Relaxed crystal structures

CsPrZnTe3 (Cmcm), relaxed in r2SCAN+rVV10:
{"group": "Cmcm", "cell": {"a": 4.498, "b": 16.671, "c": 12.006}, "sites": [["Cs", "4c", 0, 0.2576, 0.25], ["Pr", "4a", 0, 0, 0], ["Zn", "4c", 0, 0.5409, 0.25], ["Te", "4c", 0, 0.9417, 0.25], ["Te", "8f", 0, 0.3729, 0.565]]}

RbTbTe2 (R-3m), relaxed in r2SCAN+rVV10:
{"group": "R-3m", "cell": {"a": 4.493, "c": 25.311}, "sites": [["Rb", "3a", 0, 0, 0], ["Tb", "3b", 0, 0, 0.5], ["Te", "6c", 0, 0, 0.2342]]}

TmGaTe2 (R-3m), relaxed in r2SCAN+rVV10:
{"group": "R-3m", "cell": {"a": 4.292, "c": 22.484}, "sites": [["Ga", "3a", 0, 0, 0], ["Tm", "3b", 0, 0, 0.5], ["Te", "6c", 0, 0, 0.2451]]}

KNdTe4 (P4/nbm), relaxed in r2SCAN+rVV10:
{"group": "P4/nbm", "origin": 2, "cell": {"a": 6.921, "c": 8.686}, "sites": [["K", "2a", 0.25, 0.25, 0], ["Nd", "2b", 0.25, 0.25, 0.5], ["Te", "8m", 0.1073, 0.8927, 0.2807]]}
